Relaxed structures from a DFT study of XeF2 adsorbed on Si(100)-(2×1), with one OH and one H on each dimer, and every OH on the same side of the row

They can include metastable forms and reference structures, such as a clean host or a free molecule. Learned potentials proposed many of the starting structures, and made any amorphous part.

A slab (F2H24O4Si56Xe), relaxed in r2SCAN+rVV10 with the first 32 atoms held:
87
Lattice="10.8715 0 0 0 10.8715 0 0 0 32" pbc="T T F"
H 0.806 0.806 5.006
H 6.239 0.804 5
H 1.912 1.912 5.006
H 7.35 1.914 5
H 3.524 3.524 5.006
H 8.957 3.522 5
H 4.63 4.63 5.006
H 10.068 4.632 5
H 0.804 6.239 5
H 6.242 6.242 5.006
H 7.348 7.348 5.006
H 1.914 7.35 5
H 3.522 8.957 5
H 8.959 8.959 5.006
H 4.632 10.068 5
H 10.066 10.066 5.006
Si 0 0 5.928
Si 5.436 0 5.928
Si 2.718 2.718 5.928
Si 8.154 2.718 5.928
Si 0 5.436 5.928
Si 5.436 5.436 5.928
Si 2.718 8.154 5.928
Si 8.154 8.154 5.928
Si 4.077 1.359 7.287
Si 9.513 1.359 7.287
Si 1.359 4.077 7.287
Si 6.795 4.077 7.287
Si 4.077 6.795 7.287
Si 9.513 6.795 7.287
Si 1.359 9.513 7.287
Si 6.795 9.513 7.287
Si 8.134 0.025 8.645
Si 5.461 2.703 8.644
Si 10.848 2.738 8.644
Si 8.169 5.411 8.645
Si 2.696 5.462 8.644
Si 0.027 8.136 8.643
Si 5.411 8.175 8.643
Si 2.736 10.844 8.643
Si 1.35 1.348 9.92
Si 4.084 4.09 9.923
Si 6.781 6.787 9.924
Si 9.522 9.52 9.922
Si 6.802 1.369 10.078
Si 9.507 4.072 10.078
Si 1.362 6.8 10.082
Si 4.072 9.506 10.08
Si 2.739 2.696 11.208
Si 8.175 8.131 11.212
Si 0 0 11.27
Si 5.427 5.442 11.276
Si 5.442 0 11.454
Si 8.159 2.718 11.497
Si 0 5.432 11.461
Si 2.724 8.146 11.497
Si 4.02 1.423 12.708
Si 1.435 3.982 12.661
Si 6.729 4.152 12.746
Si 9.443 6.85 12.719
Si 6.875 9.427 12.661
Si 1.3 9.579 12.746
Si 9.579 1.289 12.773
Si 4.13 6.722 12.791
Si 2.234 0.513 13.935
Si 4.933 3.21 13.938
Si 10.364 8.644 13.929
Si 8.629 10.331 13.937
Si 0.523 2.232 13.952
Si 3.178 4.877 13.952
Si 7.646 5.955 13.954
Si 5.946 7.691 13.951
H 2.652 0.173 15.328
H 5.283 2.829 15.34
H 10.688 8.25 15.334
H 8.03 5.596 15.353
O 0.098 2.72 15.481
O 2.534 5.113 15.465
O 5.522 8.249 15.463
O 8.021 10.61 15.468
H 6.128 8.915 15.811
H 0.674 3.397 15.855
H 8.604 0.19 16.085
H 3.106 5.5 16.149
Xe 2.455 8.27 17.145
F 1.205 9.812 17.052
F 3.685 6.671 17.337

A slab (F2H24O4Si56Xe), relaxed in r2SCAN+rVV10 with the first 32 atoms held:
87
Lattice="10.8715 0 0 0 10.8715 0 0 0 32" pbc="T T F"
H 0.806 0.806 5.006
H 6.239 0.804 5
H 1.912 1.912 5.006
H 7.35 1.914 5
H 3.524 3.524 5.006
H 8.957 3.522 5
H 4.63 4.63 5.006
H 10.068 4.632 5
H 0.804 6.239 5
H 6.242 6.242 5.006
H 7.348 7.348 5.006
H 1.914 7.35 5
H 3.522 8.957 5
H 8.959 8.959 5.006
H 4.632 10.068 5
H 10.066 10.066 5.006
Si 0 0 5.928
Si 5.436 0 5.928
Si 2.718 2.718 5.928
Si 8.154 2.718 5.928
Si 0 5.436 5.928
Si 5.436 5.436 5.928
Si 2.718 8.154 5.928
Si 8.154 8.154 5.928
Si 4.077 1.359 7.287
Si 9.513 1.359 7.287
Si 1.359 4.077 7.287
Si 6.795 4.077 7.287
Si 4.077 6.795 7.287
Si 9.513 6.795 7.287
Si 1.359 9.513 7.287
Si 6.795 9.513 7.287
Si 8.134 0.025 8.645
Si 5.461 2.703 8.644
Si 10.847 2.738 8.644
Si 8.169 5.411 8.645
Si 2.696 5.462 8.644
Si 0.027 8.136 8.643
Si 5.411 8.175 8.643
Si 2.736 10.844 8.643
Si 1.35 1.348 9.92
Si 4.084 4.09 9.922
Si 6.781 6.787 9.924
Si 9.522 9.52 9.922
Si 6.802 1.369 10.078
Si 9.507 4.072 10.078
Si 1.363 6.801 10.081
Si 4.072 9.506 10.08
Si 2.739 2.696 11.207
Si 8.175 8.131 11.212
Si 0 0 11.271
Si 5.427 5.442 11.276
Si 5.442 0 11.454
Si 8.159 2.718 11.497
Si 0 5.432 11.46
Si 2.724 8.146 11.497
Si 4.02 1.423 12.707
Si 1.435 3.982 12.66
Si 6.729 4.152 12.746
Si 9.443 6.851 12.718
Si 6.875 9.427 12.661
Si 1.3 9.579 12.746
Si 9.579 1.29 12.773
Si 4.13 6.722 12.792
Si 2.234 0.514 13.935
Si 4.933 3.21 13.937
Si 10.364 8.643 13.929
Si 8.629 10.33 13.937
Si 0.524 2.233 13.951
Si 3.178 4.877 13.951
Si 7.646 5.955 13.954
Si 5.946 7.691 13.95
H 2.653 0.176 15.327
H 5.282 2.828 15.339
H 10.686 8.249 15.335
H 8.03 5.596 15.353
O 0.1 2.723 15.48
O 2.533 5.111 15.465
O 5.523 8.251 15.463
O 8.022 10.608 15.468
H 6.129 8.917 15.811
H 0.677 3.4 15.853
H 8.608 0.182 16.087
H 3.105 5.497 16.149
F 1.21 9.811 17.048
Xe 2.462 8.27 17.138
F 3.691 6.671 17.329

A slab (F2H24O4Si56Xe), relaxed in r2SCAN+rVV10 with the first 32 atoms held:
87
Lattice="10.8715 0 0 0 10.8715 0 0 0 32" pbc="T T F"
H 0.806 0.806 5.006
H 6.239 0.804 5
H 1.912 1.912 5.006
H 7.35 1.914 5
H 3.524 3.524 5.006
H 8.957 3.522 5
H 4.63 4.63 5.006
H 10.068 4.632 5
H 0.804 6.239 5
H 6.242 6.242 5.006
H 7.348 7.348 5.006
H 1.914 7.35 5
H 3.522 8.957 5
H 8.959 8.959 5.006
H 4.632 10.068 5
H 10.066 10.066 5.006
Si 0 0 5.928
Si 5.436 0 5.928
Si 2.718 2.718 5.928
Si 8.154 2.718 5.928
Si 0 5.436 5.928
Si 5.436 5.436 5.928
Si 2.718 8.154 5.928
Si 8.154 8.154 5.928
Si 4.077 1.359 7.287
Si 9.513 1.359 7.287
Si 1.359 4.077 7.287
Si 6.795 4.077 7.287
Si 4.077 6.795 7.287
Si 9.513 6.795 7.287
Si 1.359 9.513 7.287
Si 6.795 9.513 7.287
Si 8.128 0.025 8.645
Si 5.453 2.698 8.649
Si 10.87 2.732 8.645
Si 8.163 5.42 8.64
Si 2.693 5.46 8.648
Si 0.021 8.13 8.639
Si 5.423 8.155 8.644
Si 2.736 10.867 8.64
Si 4.068 4.077 9.935
Si 9.509 9.507 9.914
Si 1.389 1.38 9.963
Si 9.516 4.079 10.036
Si 6.778 6.766 9.96
Si 4.08 9.515 10.032
Si 6.791 1.364 10.084
Si 1.353 6.795 10.081
Si 8.159 8.14 11.242
Si 0.013 10.859 11.226
Si 2.748 2.751 11.323
Si 5.411 5.392 11.302
Si 8.179 2.739 11.444
Si 2.724 8.188 11.434
Si 5.421 10.846 11.449
Si 10.84 5.429 11.454
Si 9.577 1.271 12.683
Si 1.354 4.014 12.747
Si 4.141 6.788 12.699
Si 9.439 6.856 12.731
Si 6.872 9.444 12.71
Si 1.295 9.581 12.716
Si 4.024 1.386 12.757
Si 6.769 4.135 12.758
Si 10.38 8.647 13.925
Si 8.676 10.351 13.93
Si 2.204 0.491 13.959
H 6.781 1.377 14.021
Si 0.454 2.177 13.957
Si 5.727 2.43 13.999
Si 2.756 5.415 13.993
Si 7.65 5.958 13.971
Si 5.931 7.677 13.953
F 3.744 4.478 14.855
O 1.808 6.256 15.038
H 10.721 8.322 15.34
H 2.548 0.103 15.36
H 8.024 5.605 15.372
O 10.695 2.46 15.471
H 2.205 6.993 15.511
O 5.39 8.109 15.464
O 8.237 10.695 15.498
F 5.453 2.697 15.557
H 8.71 0.551 15.915
H 5.952 8.715 15.957
H 0.413 2.85 16.127
Xe 2.705 2.933 17.764

A slab (F2H24O4Si56Xe), relaxed in r2SCAN+rVV10 with the first 32 atoms held:
87
Lattice="10.8715 0 0 0 10.8715 0 0 0 32" pbc="T T F"
H 0.806 0.806 5.006
H 6.239 0.804 5
H 1.912 1.912 5.006
H 7.35 1.914 5
H 3.524 3.524 5.006
H 8.957 3.522 5
H 4.63 4.63 5.006
H 10.068 4.632 5
H 0.804 6.239 5
H 6.242 6.242 5.006
H 7.348 7.348 5.006
H 1.914 7.35 5
H 3.522 8.957 5
H 8.959 8.959 5.006
H 4.632 10.068 5
H 10.066 10.066 5.006
Si 0 0 5.928
Si 5.436 0 5.928
Si 2.718 2.718 5.928
Si 8.154 2.718 5.928
Si 0 5.436 5.928
Si 5.436 5.436 5.928
Si 2.718 8.154 5.928
Si 8.154 8.154 5.928
Si 4.077 1.359 7.287
Si 9.513 1.359 7.287
Si 1.359 4.077 7.287
Si 6.795 4.077 7.287
Si 4.077 6.795 7.287
Si 9.513 6.795 7.287
Si 1.359 9.513 7.287
Si 6.795 9.513 7.287
Si 8.128 0.027 8.646
Si 5.455 2.699 8.648
Si 10.869 2.732 8.645
Si 8.161 5.418 8.638
Si 2.693 5.461 8.648
Si 0.022 8.133 8.639
Si 5.423 8.155 8.644
Si 2.733 10.865 8.641
Si 4.072 4.081 9.932
Si 9.513 9.513 9.915
Si 1.387 1.379 9.964
Si 9.511 4.076 10.034
Si 6.776 6.764 9.959
Si 4.077 9.512 10.033
Si 6.793 1.367 10.084
Si 1.353 6.799 10.08
Si 8.163 8.137 11.232
Si 0.009 10.866 11.238
Si 2.754 2.75 11.312
Si 5.41 5.396 11.308
Si 10.833 5.433 11.444
Si 2.724 8.185 11.443
Si 5.42 10.847 11.442
Si 8.179 2.74 11.453
Si 9.574 1.277 12.708
Si 1.353 4.017 12.719
Si 4.14 6.786 12.717
Si 9.438 6.858 12.729
Si 6.873 9.442 12.688
Si 1.296 9.583 12.722
Si 4.025 1.387 12.752
Si 6.768 4.139 12.765
Si 10.378 8.648 13.926
Si 8.662 10.342 13.93
Si 2.207 0.498 13.958
H 6.782 1.383 14.023
Si 0.469 2.196 13.954
Si 5.723 2.431 14
Si 2.74 5.403 13.99
Si 7.65 5.964 13.976
Si 5.935 7.692 13.954
F 3.686 4.433 14.862
O 1.78 6.24 15.029
H 10.713 8.32 15.342
H 2.552 0.122 15.362
H 8.035 5.612 15.374
O 10.768 2.533 15.48
H 2.171 6.972 15.515
O 5.41 8.174 15.454
O 8.174 10.642 15.493
F 5.44 2.692 15.556
H 5.981 8.794 15.92
H 8.648 0.46 15.968
H 0.447 3.083 16.045
Xe 5.277 5.407 17.87

A slab (F2H24O4Si56Xe), relaxed in r2SCAN+rVV10 with the first 32 atoms held:
87
Lattice="10.8715 0 0 0 10.8715 0 0 0 32" pbc="T T F"
H 0.806 0.806 5.006
H 6.239 0.804 5
H 1.912 1.912 5.006
H 7.35 1.914 5
H 3.524 3.524 5.006
H 8.957 3.522 5
H 4.63 4.63 5.006
H 10.068 4.632 5
H 0.804 6.239 5
H 6.242 6.242 5.006
H 7.348 7.348 5.006
H 1.914 7.35 5
H 3.522 8.957 5
H 8.959 8.959 5.006
H 4.632 10.068 5
H 10.066 10.066 5.006
Si 0 0 5.928
Si 5.436 0 5.928
Si 2.718 2.718 5.928
Si 8.154 2.718 5.928
Si 0 5.436 5.928
Si 5.436 5.436 5.928
Si 2.718 8.154 5.928
Si 8.154 8.154 5.928
Si 4.077 1.359 7.287
Si 9.513 1.359 7.287
Si 1.359 4.077 7.287
Si 6.795 4.077 7.287
Si 4.077 6.795 7.287
Si 9.513 6.795 7.287
Si 1.359 9.513 7.287
Si 6.795 9.513 7.287
Si 8.133 0.023 8.646
Si 5.46 2.693 8.64
Si 10.854 2.728 8.645
Si 8.178 5.418 8.641
Si 2.695 5.46 8.641
Si 0.017 8.136 8.648
Si 5.421 8.173 8.645
Si 2.727 10.858 8.643
Si 4.076 4.073 9.91
Si 6.814 6.804 9.933
Si 9.511 9.519 9.937
Si 1.346 1.349 9.952
Si 6.797 1.36 10.08
Si 9.514 4.069 10.062
Si 1.355 6.796 10.075
Si 4.069 9.517 10.055
Si 2.725 2.719 11.243
Si 5.459 5.414 11.217
Si 8.172 8.162 11.276
Si 10.867 10.847 11.294
Si 5.411 0.006 11.452
Si 8.159 2.726 11.472
Si 0.006 5.412 11.456
Si 2.725 8.159 11.456
Si 4.006 1.433 12.723
Si 1.444 4.015 12.732
Si 6.727 4.14 12.73
Si 4.151 6.703 12.665
Si 9.463 6.822 12.72
Si 6.795 9.434 12.713
Si 9.583 1.321 12.751
Si 1.326 9.568 12.761
Si 0.549 2.208 13.945
Si 4.933 3.221 13.941
Si 3.235 4.954 13.946
Si 7.649 5.937 13.935
Si 5.901 7.612 13.93
Si 2.251 0.495 13.98
Si 10.611 8.387 14.044
Si 8.405 10.566 13.977
O 9.443 9.447 14.58
F 7.734 0.334 15.291
H 5.298 2.85 15.34
H 8.004 5.59 15.343
H 0.343 7.77 15.253
H 2.684 0.155 15.36
F 0.15 2.69 15.44
O 5.29 7.918 15.45
O 2.781 5.44 15.461
H 3.325 6.128 15.859
H 5.837 8.413 16.066
H 10.175 10.502 16.376
O 0.163 0.046 16.496
H 10.84 0.966 16.699
Xe 8.17 2.985 17.539
